Relaxed structures: Cmcm MgTi2O5(023) on C2/m AlNbO4(001)

1 cell of MgTi2O5(023) on 3 of AlNbO4(001), with [100] along [010]; the film is strained by +2.9% and +0.6% in the plane and −1.2% along its normal. The learned potential PET-MAD placed the film on the substrate, for up to three pairs of terminations. DFT then relaxed up to 6 Å on each side of the interface, with the rest of the substrate held and the rest of the film rigid, and the same atoms of each slab alone.

The interface (18 Al, 14 Mg, 18 Nb, 142 O and 28 Ti atoms), relaxed in r2SCAN+rVV10:
220
Lattice="3.7549 0 0 -1.8774 18.1607 0 0 0 50.4" pbc="T T F"
O 1.876 2.042 6.915
O -0.001 8.096 6.915
O 1.876 14.149 6.915
O 0 4.274 7.048
O 1.877 10.327 7.048
O 0 16.381 7.048
O 1.878 5.829 7.171
O 0 11.882 7.171
O 1.878 17.936 7.171
Al 1.878 3.84 7.295
Al 0.001 9.894 7.295
Al 1.878 15.948 7.295
Nb 1.877 0.303 7.562
Nb -0.001 6.357 7.562
Nb 1.877 12.41 7.562
O 1.876 3.739 9.085
O -0.001 9.792 9.085
O 1.876 15.846 9.085
O 1.876 0.436 9.35
O -0.001 6.489 9.35
O 1.876 12.543 9.35
Nb 1.875 3.883 10.868
Nb -0.003 9.937 10.868
Nb 1.875 15.99 10.868
O -0.002 4.408 11.066
O 1.876 10.462 11.066
O -0.002 16.515 11.066
Al 1.877 0.291 11.201
Al 0 6.345 11.201
Al 1.877 12.399 11.201
O 1.878 6.001 11.424
O 0.001 12.054 11.424
O 1.878 18.108 11.424
O 1.876 2.115 11.456
O -0.001 8.168 11.456
O 1.876 14.222 11.456
O 1.877 0.173 13.182
O 1.877 4.049 13.15
O 0 6.226 13.182
O 0 10.102 13.15
O 1.877 12.28 13.182
O 1.877 16.156 13.15
Al 1.877 5.876 13.392
Al 0 11.929 13.392
Al 1.877 17.983 13.392
O 0 1.758 13.56
O 1.877 7.811 13.56
O 0 13.865 13.56
Nb 1.877 2.283 13.767
Nb 0 8.337 13.767
Nb 1.877 14.39 13.767
O 1.877 5.721 15.218
O 0 11.775 15.218
O 1.877 17.828 15.218
O 1.877 2.424 15.554
O 0 8.478 15.554
O 1.877 14.531 15.554
Nb 1.877 5.863 17.006
Nb 0 11.916 17.006
Nb 1.877 17.97 17.006
O 1.877 0.335 17.212
O 0 6.388 17.212
O 1.877 12.442 17.212
Al 1.877 2.27 17.381
Al 0 8.323 17.381
Al 1.877 14.377 17.381
O 0 1.919 17.591
O 1.877 4.097 17.622
O 1.877 7.973 17.591
O 0 10.15 17.622
O 0 14.026 17.591
O 1.877 16.204 17.622
O 0 8.166 19.338
O 0 12.095 19.323
O 1.878 14.308 19.302
O 1.877 18.154 19.319
O 1.877 2.162 19.385
O 1.877 6 19.369
Al 0 13.951 19.474
Al 0 1.79 19.571
Al 1.877 7.847 19.586
O 0 15.977 19.645
O 1.878 9.764 19.662
O 0 3.721 19.794
Nb 0 10.295 19.876
Nb 1.878 4.251 20.003
Nb 1.877 16.401 19.983
O 0 14.026 21.22
O 1.878 7.667 21.441
O 0.001 1.578 21.462
O 0 10.193 21.64
O 1.878 4.319 21.821
O 1.878 16.671 21.774
Nb 0.001 13.912 23.011
Nb 0.001 1.708 23.234
Nb 1.878 7.869 23.227
O 0.001 12.129 23.159
O 1.878 14.488 23.259
O 0.001 8.334 23.501
Al 0.001 10.376 23.468
O 1.878 2.217 23.563
O 1.878 9.942 23.622
Al 1.878 16.351 23.624
Al 1.878 4.197 23.67
O 0.001 3.752 23.945
O 1.878 6.024 23.942
O 0 16.077 23.861
O 0.001 0.065 24.117
O 0 13.767 25.101
O 0.001 10.771 25.392
O 1.878 8.032 25.49
O 1.878 16.002 25.612
O 1.878 4.07 25.676
Mg 1.878 10.051 25.699
Ti 1.878 6.384 25.977
Ti 0.001 15.52 25.953
Ti 0.001 3.712 26.124
O 0.001 5.837 26.204
Mg 1.878 18.035 26.277
Ti 0.001 12.469 26.352
O 0.001 1.943 26.53
O 1.878 12.164 26.69
O 0.001 17.406 26.878
O 0.002 14.371 27.331
O 1.878 9.695 27.634
O 1.878 6.69 27.932
O 0.001 3.946 28.011
Mg 0.001 6.003 28.357
O 0.001 11.841 28.364
O 0.001 0.112 28.58
Ti 1.878 11.441 28.645
Ti 0.001 2.208 28.651
Ti 0.001 17.717 28.81
O 1.878 1.817 28.881
Ti 1.879 8.481 28.946
Mg 0.001 13.944 29.201
O 0.001 8.051 29.253
O 0.001 16.016 29.413
O 1.879 13.202 29.633
O 1.878 10.199 29.96
O 0.001 5.59 30.282
O 0.001 2.645 30.616
O 0.001 18.038 30.787
O 1.878 7.767 30.962
Mg 1.878 1.91 31.057
Ti 0.001 7.348 31.286
O 0.001 14.084 31.297
Ti 0.001 16.304 31.365
Ti 0.001 4.398 31.632
Ti 1.878 13.603 31.553
O 1.879 15.823 31.621
Mg 1.879 9.836 31.861
O 1.878 3.979 31.956
O 1.879 11.869 32.131
O 0.001 9.101 32.302
O 0.001 6.132 32.639
O 1.879 1.493 32.988
O 0.001 16.684 33.324
O 1.878 13.916 33.496
O 0.001 3.646 33.67
Mg 1.878 15.95 33.765
Ti 1.878 3.227 33.995
O 1.879 9.963 34.005
Ti 1.878 12.183 34.073
Ti 1.879 0.277 34.34
Ti 0.001 9.482 34.262
O 0.001 11.702 34.329
Mg 0.001 5.715 34.569
O 1.878 18.018 34.665
O 0.001 7.748 34.839
O 1.879 4.98 35.011
O 1.879 2.011 35.347
O 1.879 15.532 35.696
O 1.878 12.563 36.032
O 0.001 9.795 36.204
O 0.001 17.685 36.378
Mg 0.001 11.829 36.474
O 0.001 5.841 36.714
Ti 1.878 17.267 36.703
Ti 0.001 8.062 36.781
Ti 1.878 5.361 36.97
O 1.879 7.581 37.038
Ti 1.879 14.317 37.049
Mg 1.879 1.593 37.278
O 0.001 13.897 37.373
O 1.879 3.627 37.547
O 0.001 0.859 37.719
O 1.879 16.05 38.056
O 0 11.425 38.417
O 0 8.452 38.733
O 1.878 5.676 38.912
O 1.879 13.582 39.097
Mg 1.877 7.731 39.191
O 1.879 1.685 39.44
Ti 0.002 13.054 39.369
Ti 1.878 3.976 39.507
Ti 0 1.339 39.696
O 0.001 3.405 39.689
Ti -0.004 10.158 39.821
Mg 1.879 15.588 39.947
O 1.877 9.815 40.051
O 1.876 17.672 40.277
O 0.002 14.942 40.446
O 0.001 11.965 40.778
O 1.878 7.307 41.086
O 1.88 4.19 41.395
O 0 1.562 41.713
O 0 9.451 41.719
Mg 0.002 3.772 41.819
Ti 1.877 17.899 42.076
Ti 1.878 9.209 42.217
O 1.878 15.815 42.224
Ti 0 15.243 42.296
Ti 1.878 6.309 42.506
O 0.001 17.556 42.599
O 0.002 5.624 42.733
Mg -0.001 11.705 42.75
O 1.877 10.872 42.992
O -0.001 13.734 43.066
O 1.878 7.861 43.48

The strained slab of Cmcm MgTi2O5(023) alone (14 Mg, 70 O and 28 Ti atoms), relaxed in r2SCAN+rVV10:
112
Lattice="3.7549 0 0 -1.8774 18.1607 0 0 0 32" pbc="T T F"
O 0.003 13.805 6.692
O 1.88 7.93 7.117
O 0.002 10.8 7.185
Mg 1.88 9.962 7.427
O 1.881 16.03 7.44
O 1.88 4.105 7.594
Ti 0.003 15.361 7.671
Ti 1.88 6.417 7.883
O 0.003 5.85 7.973
Ti 0.003 12.465 7.958
Ti 0.004 3.756 8.103
Mg 1.88 17.892 8.354
O 0.003 1.942 8.466
O 1.88 12.234 8.457
O 0.003 17.454 8.778
O 0.003 14.358 9.088
O 1.88 9.708 9.393
O 1.88 6.729 9.731
O 0.003 3.988 9.904
O 0.003 11.858 10.118
Mg 0.003 6.074 10.219
Ti 1.879 11.507 10.349
O 0.003 0.096 10.476
Ti 0.002 2.165 10.487
O 1.88 1.815 10.734
Ti 0.003 17.695 10.667
Ti 1.88 8.607 10.801
Mg 0.003 13.929 10.982
O 0.003 8.08 11.069
O 0.003 15.989 11.252
O 1.88 13.206 11.443
O 1.88 10.241 11.752
O 0.003 5.603 12.117
O 0.002 2.647 12.448
O 0.002 18.039 12.62
O 1.88 7.769 12.794
Mg 1.88 1.912 12.89
Ti 0.002 7.35 13.119
O 0.003 14.085 13.13
Ti 0.002 16.306 13.197
Ti 1.88 13.605 13.386
Ti 0.003 4.4 13.465
O 1.88 15.825 13.454
Mg 1.88 9.837 13.694
O 1.88 3.98 13.789
O 1.88 11.871 13.964
O 0.003 9.103 14.135
O 0.003 6.134 14.472
O 1.88 1.495 14.82
O 0.002 16.686 15.157
O 1.88 13.918 15.328
O 0.002 3.648 15.503
Mg 1.88 15.952 15.598
Ti 1.88 3.229 15.827
O 1.88 9.964 15.838
Ti 1.88 12.185 15.906
Ti 0.002 9.483 16.095
Ti 1.88 0.279 16.173
O 0.002 11.704 16.162
Mg 0.003 5.716 16.402
O 1.88 18.02 16.497
O 0.003 7.75 16.672
O 1.88 4.982 16.843
O 1.88 2.013 17.18
O 1.88 15.534 17.529
O 1.88 12.565 17.865
O 0.002 9.797 18.037
O 0.002 17.687 18.211
Mg 0.002 11.831 18.307
O 0.003 5.843 18.546
Ti 1.88 17.268 18.536
Ti 0.002 8.064 18.614
Ti 1.88 5.362 18.803
O 1.88 7.583 18.871
Ti 1.88 14.318 18.882
Mg 1.88 1.595 19.11
O 0.002 13.899 19.206
O 1.88 3.629 19.38
O 0.003 0.861 19.552
O 1.88 16.052 19.888
O 0.001 11.427 20.249
O 0.002 8.454 20.566
O 1.879 5.678 20.745
O 1.88 13.584 20.93
Mg 1.878 7.733 21.024
Ti 0.003 13.056 21.202
O 1.88 1.686 21.273
Ti 1.879 3.978 21.34
Ti 0.001 1.341 21.529
O 0.002 3.407 21.522
Ti -0.003 10.16 21.654
Mg 1.88 15.59 21.78
O 1.878 9.817 21.884
O 1.878 17.674 22.11
O 0.003 14.944 22.279
O 0.002 11.966 22.61
O 1.879 7.309 22.919
O 1.881 4.192 23.228
O 0.002 1.564 23.546
O 0.001 9.453 23.552
Mg 0.003 3.773 23.651
Ti 1.879 17.901 23.909
Ti 1.879 9.21 24.05
Ti 0.002 15.245 24.129
O 1.88 15.817 24.056
Ti 1.879 6.311 24.339
O 0.003 17.558 24.431
O 0.003 5.626 24.566
Mg 0 11.707 24.583
O 1.878 10.874 24.825
O 0 13.736 24.899
O 1.879 7.862 25.313
